Relaxed structures from a DFT study of Ag on W's site in free-standing monolayer 2H-WSe2

They can include metastable forms and reference structures, such as a clean host or a free molecule. Learned potentials proposed many of the starting structures, and made any amorphous part.

A slab (AgSe72W35, charge +1), relaxed in HSE06:
108
Lattice="19.7233 0 0 -9.8616 17.0809 0 0 0 19" pbc="T T F"
Se 6.571 1.901 7.824
Se 9.86 1.903 7.818
Se 13.148 1.901 7.817
Se 16.468 1.881 7.844
Se 0.001 2.106 7.769
Se 4.933 4.739 7.823
Se 8.218 4.745 7.822
Se 11.503 4.745 7.82
Se 14.79 4.743 7.817
Se -1.661 4.824 7.813
Se 1.663 4.818 7.818
Se -3.294 7.611 7.816
Se 0.001 7.621 7.816
Se 3.294 7.608 7.817
Se 6.579 7.588 7.819
Se 9.862 7.59 7.821
Se 13.144 7.59 7.818
Se -4.919 10.425 7.819
Se -1.64 10.441 7.816
Se 1.639 10.44 7.815
Se 4.919 10.424 7.816
Se 8.223 10.438 7.821
Se 11.502 10.439 7.823
Se -6.518 13.232 7.824
Se 6.52 13.232 7.816
Se -3.263 13.271 7.82
Se -0.001 13.28 7.816
Se 3.261 13.269 7.814
Se -8.05 16.032 7.792
Se 8.034 16.028 7.763
Se -4.861 16.11 7.825
Se -1.627 16.128 7.819
Se 1.623 16.128 7.816
Se 4.85 16.107 7.811
Se 3.254 1.875 7.864
Se 9.864 13.324 7.86
W 6.61 0.001 9.489
W 9.862 0.005 9.484
W 13.114 0.001 9.482
W 4.928 2.845 9.491
W 8.218 2.847 9.485
W 11.505 2.847 9.482
W 14.795 2.845 9.479
W 1.621 2.95 9.493
W -1.621 2.951 9.479
W -3.306 5.723 9.482
W 0 5.74 9.484
W 3.306 5.723 9.486
W 6.575 5.694 9.485
W 9.862 5.693 9.483
W 13.149 5.694 9.482
W 4.935 8.538 9.483
W 8.218 8.54 9.484
W 11.505 8.54 9.484
W 14.788 8.537 9.484
W -1.645 8.554 9.483
W 1.646 8.554 9.483
W -6.557 11.355 9.489
W -3.276 11.379 9.486
W 0 11.387 9.483
W 3.277 11.379 9.483
W 6.558 11.356 9.484
W 9.862 11.39 9.488
W -8.117 14.202 9.497
W -4.89 14.21 9.492
W -1.631 14.229 9.486
W 1.631 14.229 9.483
W 4.89 14.21 9.482
W 8.118 14.202 9.49
W -6.497 17.009 9.504
W 6.496 17.009 9.473
Ag -9.857 17.079 9.578
Se 3.259 1.885 11.13
Se 9.863 1.903 11.148
Se 13.15 1.902 11.145
Se 16.466 1.879 11.11
Se 8.22 4.746 11.146
Se 11.505 4.745 11.144
Se 14.789 4.741 11.145
Se 6.579 7.589 11.148
Se 9.862 7.589 11.146
Se 13.145 7.587 11.148
Se 8.22 10.435 11.149
Se 9.86 13.316 11.125
Se 1.625 16.128 11.15
Se 6.577 1.902 11.152
Se -0.001 2.118 11.212
Se 4.935 4.745 11.151
Se -1.664 4.823 11.152
Se 1.663 4.828 11.157
Se -3.293 7.609 11.15
Se 0 7.622 11.152
Se 3.294 7.612 11.151
Se -4.916 10.421 11.153
Se -1.638 10.44 11.152
Se 1.64 10.441 11.151
Se 4.917 10.423 11.15
Se 11.502 10.434 11.151
Se -6.513 13.225 11.162
Se 6.512 13.227 11.154
Se -3.257 13.268 11.156
Se 0.002 13.279 11.152
Se 3.261 13.27 11.151
Se -8.014 16.015 11.237
Se 8.031 16.023 11.205
Se -4.845 16.107 11.164
Se -1.621 16.127 11.153
Se 4.855 16.11 11.15

A slab (AgSe72W35, charge +1, net moment 4 μB), relaxed in HSE06:
108
Lattice="19.7233 0 0 -9.8616 17.0809 0 0 0 19" pbc="T T F"
Se 6.56 1.895 7.837
Se 9.85 1.899 7.834
Se 13.131 1.903 7.837
Se 16.415 1.913 7.849
Se -0.042 2.079 7.819
Se 4.92 4.736 7.837
Se 8.206 4.739 7.839
Se 11.492 4.744 7.836
Se -1.666 4.827 7.813
Se 1.642 4.817 7.819
Se 14.775 4.758 7.835
Se -3.297 7.611 7.832
Se -0.003 7.624 7.835
Se 3.29 7.607 7.837
Se 6.568 7.583 7.834
Se 9.853 7.582 7.836
Se 13.14 7.588 7.834
Se -4.919 10.422 7.833
Se -1.636 10.444 7.833
Se 1.646 10.447 7.833
Se 4.929 10.435 7.836
Se 8.212 10.423 7.837
Se 11.507 10.418 7.836
Se -6.516 13.226 7.813
Se -3.261 13.268 7.835
Se 0.008 13.285 7.833
Se 3.283 13.284 7.839
Se 6.549 13.266 7.819
Se 9.863 13.26 7.848
Se -8.082 16.005 7.817
Se -4.871 16.096 7.819
Se -1.63 16.128 7.836
Se 1.639 16.134 7.835
Se 4.901 16.121 7.818
Se 3.239 1.871 7.87
Se 8.161 16.1 7.854
W 9.863 0.005 9.499
W 13.14 0 9.5
W 16.353 0.002 9.5
Ag 0.157 0.093 9.502
W 4.914 2.838 9.5
W 8.205 2.84 9.5
W 11.488 2.847 9.499
W 14.768 2.862 9.5
W -1.711 2.973 9.501
W 1.604 2.959 9.5
W -3.306 5.725 9.5
W -0.007 5.734 9.5
W 3.287 5.709 9.5
W 6.561 5.688 9.5
W 9.851 5.688 9.5
W 13.135 5.696 9.5
W 4.934 8.541 9.5
W 8.209 8.527 9.5
W 11.499 8.529 9.5
W 14.786 8.538 9.5
W -1.65 8.555 9.5
W 1.645 8.558 9.5
W -6.557 11.357 9.5
W -3.278 11.376 9.5
W 0.006 11.392 9.5
W 3.287 11.385 9.5
W 6.569 11.381 9.5
W 9.862 11.361 9.5
W -8.143 14.115 9.5
W -4.9 14.209 9.5
W -1.629 14.228 9.5
W 1.641 14.237 9.5
W 4.928 14.234 9.5
W 8.177 14.163 9.5
W -6.498 16.992 9.501
W -3.274 17.075 9.5
Se 3.24 1.872 11.13
Se 8.159 16.1 11.148
Se 6.56 1.895 11.163
Se 9.85 1.899 11.165
Se 13.131 1.903 11.162
Se 16.414 1.913 11.152
Se -0.043 2.082 11.185
Se 4.92 4.735 11.163
Se 8.207 4.739 11.161
Se 11.492 4.744 11.163
Se -1.667 4.827 11.187
Se 1.642 4.817 11.181
Se 14.775 4.758 11.164
Se -3.297 7.611 11.167
Se -0.003 7.624 11.165
Se 3.29 7.607 11.163
Se 6.569 7.583 11.166
Se 9.853 7.582 11.163
Se 13.14 7.587 11.165
Se -4.919 10.422 11.167
Se -1.636 10.444 11.166
Se 1.646 10.447 11.167
Se 4.929 10.435 11.164
Se 8.212 10.422 11.163
Se 11.507 10.418 11.164
Se -6.515 13.226 11.187
Se -3.261 13.268 11.165
Se 0.008 13.285 11.167
Se 3.283 13.284 11.161
Se 6.549 13.266 11.181
Se 9.863 13.26 11.152
Se -8.083 16.006 11.182
Se -4.869 16.096 11.181
Se -1.63 16.128 11.163
Se 1.639 16.134 11.164
Se 4.9 16.121 11.181

A slab (AgSe72W35, charge +1), relaxed in HSE06:
108
Lattice="19.7233 0 0 -9.8616 17.0809 0 0 0 19" pbc="T T F"
Se 6.572 1.899 7.833
Se 9.865 1.898 7.831
Se 13.159 1.895 7.832
Se 0.001 2.161 7.775
Se 4.935 4.743 7.833
Se 8.221 4.738 7.834
Se 11.51 4.737 7.835
Se 14.797 4.735 7.834
Se -1.655 4.85 7.818
Se 1.664 4.849 7.818
Se -3.294 7.617 7.831
Se 0.001 7.64 7.828
Se 3.296 7.619 7.83
Se 6.578 7.582 7.831
Se 9.864 7.576 7.833
Se 13.15 7.579 7.83
Se -4.925 10.428 7.83
Se 4.922 10.427 7.828
Se 8.214 10.414 7.832
Se 11.509 10.414 7.832
Se -1.643 10.452 7.829
Se 1.641 10.452 7.829
Se -6.532 13.24 7.813
Se 6.534 13.234 7.822
Se -3.274 13.277 7.833
Se -0.001 13.287 7.829
Se 3.272 13.276 7.831
Se 9.853 13.252 7.843
Se -8.125 16.036 7.832
Se 8.116 16.034 7.812
Se -4.883 16.109 7.817
Se -1.636 16.132 7.833
Se 1.633 16.129 7.832
Se 4.881 16.109 7.824
Se 3.255 1.889 7.867
Se 16.488 1.874 7.87
W 6.584 -0.001 9.497
W 9.861 0.004 9.496
Ag 0.193 0.236 9.5
W 4.93 2.847 9.497
W 8.22 2.841 9.496
W 11.512 2.839 9.496
W 14.805 2.836 9.497
W -1.628 2.989 9.498
W 1.632 2.991 9.498
W -3.299 5.727 9.497
W 3.306 5.73 9.497
W 6.575 5.688 9.496
W 9.865 5.683 9.496
W 13.156 5.686 9.496
W 0.004 5.759 9.497
W 4.938 8.541 9.496
W 8.218 8.522 9.496
W 11.51 8.522 9.496
W 14.786 8.54 9.496
W -1.647 8.565 9.497
W 1.648 8.566 9.497
W -3.285 11.383 9.497
W -0.002 11.396 9.497
W 3.283 11.383 9.496
W 6.559 11.355 9.496
W 9.861 11.353 9.496
W 13.16 11.364 9.497
W 8.165 14.144 9.496
W 11.556 14.125 9.497
W -4.914 14.222 9.497
W -1.637 14.233 9.497
W 1.635 14.23 9.496
W 4.909 14.217 9.496
W -6.51 17.006 9.498
W 6.533 16.985 9.496
W 3.27 17.079 9.497
Se 3.256 1.889 11.129
Se 16.487 1.873 11.124
Se 9.853 13.252 11.15
Se 6.573 1.899 11.16
Se 9.865 1.898 11.161
Se 13.159 1.895 11.161
Se 0 2.166 11.225
Se 4.935 4.743 11.161
Se 8.221 4.738 11.158
Se 11.51 4.737 11.158
Se 14.797 4.735 11.159
Se -1.656 4.851 11.176
Se 1.665 4.851 11.177
Se -3.295 7.617 11.163
Se 0.001 7.641 11.166
Se 3.297 7.619 11.163
Se 6.578 7.582 11.162
Se 9.864 7.576 11.16
Se 13.15 7.579 11.162
Se -4.925 10.428 11.163
Se 4.922 10.427 11.165
Se 8.214 10.413 11.161
Se 11.509 10.414 11.16
Se -1.643 10.452 11.164
Se 1.641 10.452 11.164
Se -6.533 13.24 11.181
Se 6.535 13.235 11.17
Se -3.273 13.277 11.161
Se -0.001 13.287 11.164
Se 3.272 13.276 11.162
Se -8.124 16.036 11.163
Se 8.119 16.036 11.177
Se -4.882 16.109 11.178
Se -1.635 16.132 11.16
Se 1.632 16.129 11.161
Se 4.882 16.109 11.169

A slab (AgSe72W35, net moment 3 μB), relaxed in HSE06:
108
Lattice="19.7233 0 0 -9.8616 17.0809 0 0 0 19" pbc="T T F"
Se 6.565 1.896 7.839
Se 9.856 1.899 7.839
Se 13.14 1.9 7.84
Se -0.039 2.096 7.806
Se 4.924 4.738 7.839
Se 8.212 4.741 7.842
Se 11.498 4.744 7.841
Se -1.664 4.833 7.815
Se 1.649 4.822 7.824
Se 14.783 4.752 7.84
Se -3.294 7.613 7.835
Se -0.001 7.626 7.837
Se 3.291 7.609 7.838
Se 6.572 7.585 7.839
Se 9.857 7.585 7.84
Se 13.143 7.588 7.839
Se -4.916 10.422 7.835
Se -1.635 10.444 7.836
Se 1.646 10.447 7.836
Se 4.925 10.432 7.837
Se 8.215 10.428 7.84
Se 11.507 10.426 7.84
Se -6.509 13.224 7.815
Se -3.258 13.268 7.837
Se 0.008 13.283 7.836
Se 3.28 13.281 7.839
Se 6.547 13.257 7.834
Se -8.067 15.998 7.804
Se -4.863 16.098 7.824
Se -1.627 16.126 7.838
Se 1.636 16.13 7.837
Se 4.893 16.122 7.835
Se 8.129 16.08 7.819
Se 3.244 1.873 7.874
Se 16.431 1.893 7.86
Se 9.855 13.281 7.859
W 9.863 0.002 9.502
Ag 0.304 0.179 9.497
W 4.919 2.84 9.501
W 8.21 2.841 9.502
W 11.496 2.847 9.502
W 14.779 2.856 9.503
W -1.696 2.982 9.502
W 1.6 2.962 9.5
W -3.302 5.729 9.502
W -0.004 5.74 9.502
W 3.293 5.717 9.501
W 6.565 5.689 9.502
W 9.856 5.69 9.502
W 13.141 5.695 9.502
W 4.933 8.541 9.502
W 8.213 8.532 9.502
W 11.503 8.533 9.502
W 14.789 8.539 9.502
W -1.647 8.557 9.502
W 1.646 8.558 9.502
W -6.552 11.357 9.502
W -3.275 11.376 9.502
W 0.005 11.39 9.502
W 3.284 11.385 9.502
W 6.562 11.368 9.502
W 9.862 11.37 9.502
W -8.128 14.12 9.501
W -4.894 14.207 9.502
W -1.627 14.228 9.502
W 1.64 14.233 9.503
W 4.916 14.225 9.503
W 8.166 14.194 9.503
W -6.497 16.986 9.5
W -3.265 17.074 9.501
W 3.265 17.079 9.503
W 6.515 17.055 9.503
Se 3.244 1.873 11.126
Se 16.432 1.894 11.146
Se 9.856 13.282 11.145
Se 6.564 1.896 11.163
Se 9.855 1.899 11.165
Se 13.139 1.901 11.165
Se -0.039 2.095 11.196
Se 4.924 4.737 11.163
Se 8.211 4.74 11.162
Se 11.498 4.744 11.164
Se -1.664 4.833 11.189
Se 1.649 4.82 11.178
Se 14.783 4.753 11.165
Se -3.294 7.613 11.169
Se 0 7.626 11.167
Se 3.291 7.609 11.166
Se 6.572 7.585 11.165
Se 9.857 7.585 11.164
Se 13.143 7.588 11.166
Se -4.916 10.422 11.169
Se -1.635 10.443 11.169
Se 1.645 10.447 11.169
Se 4.925 10.432 11.168
Se 8.215 10.428 11.165
Se 11.507 10.426 11.165
Se -6.509 13.225 11.189
Se -3.259 13.268 11.167
Se 0.008 13.283 11.169
Se 3.279 13.28 11.166
Se 6.547 13.256 11.171
Se -8.07 16.002 11.193
Se -4.864 16.099 11.178
Se -1.628 16.127 11.166
Se 1.635 16.13 11.168
Se 4.893 16.122 11.172
Se 8.13 16.079 11.188

A slab (AgSe72W35, net moment 5 μB), relaxed in HSE06:
108
Lattice="19.7233 0 0 -9.8616 17.0809 0 0 0 19" pbc="T T F"
Se 6.582 1.899 7.838
Se 9.862 1.9 7.836
Se 13.144 1.898 7.839
Se 0 2.035 7.822
Se 4.935 4.75 7.838
Se 8.22 4.745 7.838
Se 11.505 4.745 7.839
Se 14.789 4.749 7.839
Se -1.649 4.801 7.818
Se 1.65 4.801 7.818
Se -3.29 7.603 7.836
Se 0 7.613 7.837
Se 3.291 7.603 7.836
Se 6.577 7.59 7.836
Se 9.862 7.59 7.838
Se 13.148 7.59 7.837
Se -4.922 10.43 7.836
Se -1.64 10.44 7.834
Se 1.64 10.44 7.834
Se 4.922 10.429 7.836
Se 8.216 10.432 7.838
Se 11.508 10.432 7.838
Se -6.528 13.252 7.818
Se -3.268 13.274 7.837
Se 0 13.281 7.834
Se 3.268 13.274 7.837
Se 6.528 13.251 7.818
Se -8.101 16.065 7.823
Se -4.879 16.109 7.818
Se -1.631 16.129 7.836
Se 1.632 16.129 7.836
Se 4.879 16.108 7.818
Se 8.099 16.063 7.821
Se 3.287 1.898 7.856
Se 16.439 1.896 7.858
Se 9.862 13.286 7.857
W 9.862 0.002 9.5
Ag 19.719 0.001 9.5
W 8.222 2.847 9.5
W 11.503 2.847 9.5
W -1.669 2.947 9.5
W 1.672 2.946 9.5
W 4.941 2.852 9.5
W 14.784 2.851 9.5
W -3.291 5.713 9.5
W 0.001 5.721 9.5
W 3.292 5.713 9.5
W 6.577 5.696 9.5
W 9.862 5.693 9.5
W 13.148 5.696 9.5
W 4.933 8.539 9.5
W 8.217 8.537 9.5
W 11.507 8.537 9.5
W 14.791 8.539 9.5
W -1.646 8.551 9.5
W 1.647 8.551 9.5
W -6.56 11.374 9.5
W -3.279 11.379 9.5
W 0 11.387 9.5
W 3.279 11.379 9.5
W 6.56 11.373 9.5
W 9.862 11.377 9.5
W -8.145 14.161 9.5
W -4.907 14.22 9.499
W -1.633 14.231 9.5
W 1.633 14.231 9.5
W 4.907 14.22 9.5
W 8.145 14.161 9.5
W -6.474 17.055 9.5
W -3.268 17.074 9.5
W 3.269 17.074 9.5
W 6.475 17.053 9.5
Se 3.287 1.897 11.143
Se 16.439 1.896 11.143
Se 9.862 13.286 11.143
Se 6.581 1.899 11.161
Se 9.862 1.9 11.163
Se 13.143 1.898 11.162
Se 0.001 2.035 11.178
Se 4.936 4.75 11.161
Se 8.22 4.745 11.161
Se 11.505 4.745 11.161
Se 14.789 4.749 11.162
Se -1.649 4.801 11.182
Se 1.65 4.801 11.182
Se -3.29 7.603 11.164
Se 0 7.613 11.163
Se 3.291 7.603 11.164
Se 6.577 7.59 11.163
Se 9.862 7.59 11.161
Se 13.148 7.59 11.163
Se -4.922 10.43 11.164
Se -1.64 10.44 11.166
Se 1.64 10.44 11.166
Se 4.922 10.429 11.164
Se 8.216 10.432 11.162
Se 11.508 10.433 11.161
Se -6.528 13.252 11.181
Se -3.268 13.274 11.163
Se 0 13.281 11.166
Se 3.268 13.274 11.163
Se 6.528 13.251 11.182
Se -8.101 16.065 11.176
Se -4.879 16.108 11.181
Se -1.632 16.129 11.164
Se 1.632 16.129 11.164
Se 4.879 16.108 11.182
Se 8.099 16.063 11.179

A slab (AgSe72W35, net moment 1 μB), relaxed in HSE06:
108
Lattice="19.7233 0 0 -9.8616 17.0809 0 0 0 19" pbc="T T F"
Se 3.296 1.904 7.829
Se 6.588 1.902 7.819
Se 9.862 1.904 7.818
Se 13.138 1.902 7.819
Se 16.431 1.899 7.832
Se 0.003 1.994 7.794
Se -1.656 4.785 7.807
Se 1.657 4.787 7.806
Se 4.94 4.756 7.817
Se 8.222 4.752 7.82
Se 11.502 4.752 7.82
Se 14.785 4.754 7.817
Se -3.289 7.601 7.815
Se 0 7.603 7.815
Se 3.289 7.602 7.815
Se 6.579 7.598 7.821
Se 9.862 7.6 7.826
Se 13.144 7.597 7.821
Se -4.919 10.427 7.822
Se -1.639 10.434 7.817
Se 1.637 10.434 7.817
Se 4.917 10.426 7.822
Se 8.223 10.449 7.828
Se 11.501 10.449 7.828
Se -6.515 13.242 7.811
Se 6.511 13.24 7.811
Se -3.261 13.27 7.82
Se -0.001 13.277 7.817
Se 3.258 13.269 7.82
Se -8.045 16.066 7.81
Se -4.854 16.105 7.802
Se -1.624 16.128 7.816
Se 1.624 16.128 7.816
Se 4.854 16.104 7.804
Se 8.036 16.059 7.801
Se 9.86 13.339 7.877
W 9.861 0.004 9.482
W -1.651 2.905 9.468
W 1.656 2.908 9.466
W 4.946 2.859 9.479
W 8.224 2.853 9.482
W 11.5 2.852 9.481
W 14.78 2.857 9.479
W -3.297 5.715 9.479
W 0 5.712 9.475
W 3.298 5.715 9.479
W 6.58 5.702 9.482
W 9.862 5.7 9.484
W 13.144 5.701 9.482
W -4.93 8.537 9.484
W -1.644 8.544 9.481
W 1.643 8.544 9.481
W 4.93 8.537 9.484
W 8.217 8.549 9.487
W 11.506 8.549 9.487
W -6.557 11.369 9.489
W -3.273 11.377 9.485
W -0.001 11.382 9.483
W 3.272 11.376 9.485
W 6.555 11.368 9.489
W 9.861 11.398 9.493
W -8.087 14.212 9.5
W -4.892 14.212 9.488
W -1.629 14.23 9.484
W 1.627 14.23 9.483
W 4.889 14.21 9.488
W 8.084 14.208 9.5
Ag 9.848 16.697 9.527
W -6.436 17.075 9.485
W -3.252 17.077 9.483
W 3.251 17.077 9.482
W 6.439 17.069 9.488
Se 3.289 1.911 11.124
Se 6.585 1.905 11.143
Se 9.862 1.905 11.145
Se 13.139 1.904 11.143
Se 16.436 1.907 11.125
Se 0.003 1.965 11.125
Se -1.651 4.777 11.142
Se 1.653 4.777 11.142
Se 4.937 4.754 11.143
Se 8.221 4.751 11.145
Se 11.503 4.75 11.144
Se 14.788 4.753 11.143
Se -3.287 7.597 11.147
Se 0 7.597 11.143
Se 3.287 7.597 11.148
Se 6.577 7.594 11.148
Se 9.862 7.597 11.146
Se 13.147 7.594 11.147
Se -4.915 10.423 11.15
Se -1.637 10.431 11.149
Se 1.635 10.431 11.149
Se 4.913 10.422 11.15
Se -0.001 13.276 11.15
Se 9.86 13.332 11.12
Se -1.624 16.129 11.149
Se 1.623 16.129 11.149
Se 8.219 10.444 11.152
Se 11.504 10.444 11.152
Se -6.504 13.235 11.172
Se 6.5 13.232 11.172
Se -3.257 13.269 11.15
Se 3.254 13.268 11.15
Se 8.006 16.046 11.206
Se -8.018 16.054 11.199
Se -4.851 16.109 11.169
Se 4.847 16.107 11.168

A slab (AgSe72W35, net moment 3 μB), relaxed in HSE06:
108
Lattice="19.7233 0 0 -9.8616 17.0809 0 0 0 19" pbc="T T F"
Se 6.585 1.901 7.839
Se 9.87 1.896 7.838
Se 13.164 1.889 7.838
Se 0.03 2.123 7.774
Se 8.227 4.742 7.839
Se 11.515 4.736 7.84
Se 14.803 4.727 7.839
Se -1.648 4.822 7.829
Se 1.666 4.832 7.821
Se 4.943 4.754 7.837
Se -3.294 7.608 7.836
Se -0.002 7.627 7.833
Se 3.291 7.613 7.833
Se 6.579 7.587 7.838
Se 9.866 7.582 7.839
Se 13.151 7.58 7.837
Se -4.933 10.433 7.837
Se -1.651 10.446 7.834
Se 1.63 10.443 7.834
Se 4.91 10.419 7.832
Se 8.211 10.421 7.837
Se 11.504 10.425 7.839
Se 6.51 13.218 7.824
Se -6.549 13.26 7.823
Se -3.284 13.28 7.838
Se -0.013 13.282 7.834
Se 3.255 13.265 7.834
Se 8.074 16.008 7.815
Se -8.131 16.073 7.817
Se -4.899 16.12 7.824
Se -1.642 16.13 7.836
Se 1.621 16.122 7.836
Se 4.86 16.095 7.829
Se 3.294 1.909 7.856
Se 16.498 1.856 7.88
Se 9.85 13.276 7.857
W 9.855 -0.001 9.5
Ag 0.11 0.183 9.5
W 8.23 2.845 9.5
W 11.518 2.837 9.5
W 14.813 2.828 9.5
W 4.947 2.858 9.5
W -1.592 2.953 9.5
W 1.686 2.973 9.5
W -3.295 5.716 9.5
W 0.006 5.745 9.5
W 3.305 5.73 9.501
W 6.584 5.694 9.501
W 9.87 5.686 9.5
W 13.16 5.684 9.5
W 4.93 8.537 9.501
W 8.22 8.53 9.501
W 11.51 8.528 9.501
W 14.786 8.54 9.5
W -1.649 8.558 9.5
W 1.643 8.556 9.5
W 6.544 11.346 9.501
W -3.291 11.384 9.5
W -0.012 11.389 9.5
W 3.27 11.374 9.501
W 9.855 11.366 9.501
W 13.152 11.376 9.501
W 8.128 14.138 9.501
W -8.173 14.169 9.501
W -4.924 14.227 9.5
W -1.645 14.233 9.5
W 1.622 14.224 9.5
W 4.887 14.201 9.501
W 6.513 16.967 9.501
W -6.501 17.066 9.5
W -3.276 17.078 9.5
W 3.256 17.07 9.5
Se 3.294 1.909 11.144
Se 16.498 1.856 11.122
Se 9.85 13.276 11.145
Se 6.585 1.901 11.162
Se 9.87 1.896 11.163
Se 13.164 1.889 11.163
Se 0.029 2.122 11.226
Se 8.227 4.742 11.162
Se 11.515 4.736 11.161
Se 14.803 4.727 11.162
Se -1.648 4.822 11.172
Se 1.666 4.831 11.18
Se 4.943 4.754 11.164
Se -3.294 7.608 11.164
Se -0.002 7.627 11.168
Se 3.291 7.613 11.168
Se 6.579 7.587 11.164
Se 9.866 7.582 11.162
Se 13.151 7.58 11.164
Se -4.933 10.432 11.164
Se -1.651 10.446 11.167
Se 1.63 10.443 11.167
Se 4.91 10.419 11.169
Se 8.211 10.421 11.164
Se 11.504 10.425 11.162
Se 6.51 13.218 11.178
Se -6.549 13.26 11.178
Se -3.284 13.28 11.163
Se -0.013 13.282 11.167
Se 3.254 13.265 11.167
Se 8.073 16.008 11.188
Se -8.131 16.073 11.183
Se -4.899 16.12 11.177
Se -1.642 16.13 11.165
Se 1.621 16.122 11.165
Se 4.86 16.096 11.172

A slab (AgSe72W35, charge -1, net moment 4 μB), relaxed in r2SCAN+rVV10:
108
Lattice="19.7951 0 0 -9.8975 17.143 0 0 0 19" pbc="T T F"
Se 6.599 1.904 7.837
Se 9.898 1.906 7.835
Se 13.196 1.904 7.837
Se 0 2.026 7.823
Se -1.659 4.818 7.824
Se 1.659 4.817 7.824
Se 4.948 4.762 7.836
Se 8.248 4.761 7.838
Se 11.547 4.761 7.838
Se 14.847 4.762 7.837
Se -3.301 7.633 7.832
Se 0 7.639 7.834
Se 3.302 7.633 7.832
Se 6.599 7.617 7.836
Se 9.898 7.618 7.837
Se 13.196 7.617 7.836
Se -4.938 10.466 7.833
Se -1.644 10.476 7.832
Se 1.645 10.477 7.832
Se 4.939 10.467 7.833
Se 8.247 10.474 7.837
Se 11.548 10.474 7.837
Se -6.55 13.296 7.821
Se -3.276 13.318 7.834
Se 0.001 13.327 7.831
Se 3.277 13.319 7.834
Se 6.55 13.297 7.821
Se -8.089 16.119 7.79
Se 8.091 16.121 7.791
Se -4.881 16.162 7.812
Se -1.633 16.185 7.833
Se 1.634 16.185 7.834
Se 4.881 16.163 7.814
Se 3.275 1.897 7.864
Se 16.519 1.897 7.864
Se 9.898 13.348 7.859
W 9.898 0.001 9.501
W 4.95 2.858 9.501
W 8.249 2.855 9.501
W 11.546 2.855 9.501
W 14.845 2.858 9.502
W -1.646 2.951 9.502
W 1.646 2.95 9.502
W -3.306 5.742 9.501
W 0 5.746 9.501
W 3.307 5.743 9.501
W 6.597 5.714 9.501
W 9.897 5.713 9.501
W 13.198 5.714 9.501
W -4.949 8.571 9.501
W -1.651 8.583 9.501
W 1.651 8.583 9.501
W 4.949 8.571 9.501
W 8.246 8.57 9.501
W 11.549 8.569 9.501
W -6.579 11.411 9.501
W -3.288 11.418 9.501
W 0 11.428 9.501
W 3.289 11.419 9.501
W 6.58 11.412 9.501
W 9.898 11.425 9.501
W -8.165 14.227 9.5
W 8.166 14.228 9.501
W -4.915 14.269 9.501
W -1.636 14.28 9.501
W 1.637 14.28 9.501
W 4.915 14.268 9.501
Ag 9.9 16.815 9.498
W -6.482 17.099 9.501
W -3.273 17.134 9.501
W 3.274 17.134 9.502
W 6.483 17.1 9.502
Se 3.276 1.896 11.139
Se 16.519 1.897 11.139
Se 9.898 13.348 11.143
Se 6.599 1.904 11.165
Se 9.897 1.906 11.167
Se 13.196 1.904 11.166
Se 0 2.029 11.184
Se -1.659 4.818 11.179
Se 1.659 4.818 11.179
Se 4.948 4.762 11.165
Se 8.248 4.761 11.164
Se 11.547 4.761 11.164
Se 14.847 4.762 11.166
Se -3.301 7.633 11.17
Se 0 7.64 11.168
Se 3.302 7.633 11.17
Se 6.599 7.617 11.166
Se 9.898 7.618 11.164
Se 13.196 7.617 11.166
Se -4.938 10.466 11.169
Se -1.644 10.477 11.17
Se 1.645 10.476 11.17
Se 4.939 10.466 11.169
Se 8.248 10.474 11.165
Se 11.548 10.474 11.165
Se -6.55 13.297 11.18
Se -3.276 13.318 11.168
Se 0 13.327 11.171
Se 3.276 13.318 11.168
Se 6.551 13.297 11.181
Se -8.09 16.121 11.209
Se 8.093 16.122 11.21
Se -4.881 16.162 11.189
Se -1.634 16.185 11.169
Se 1.634 16.185 11.169
Se 4.882 16.163 11.189
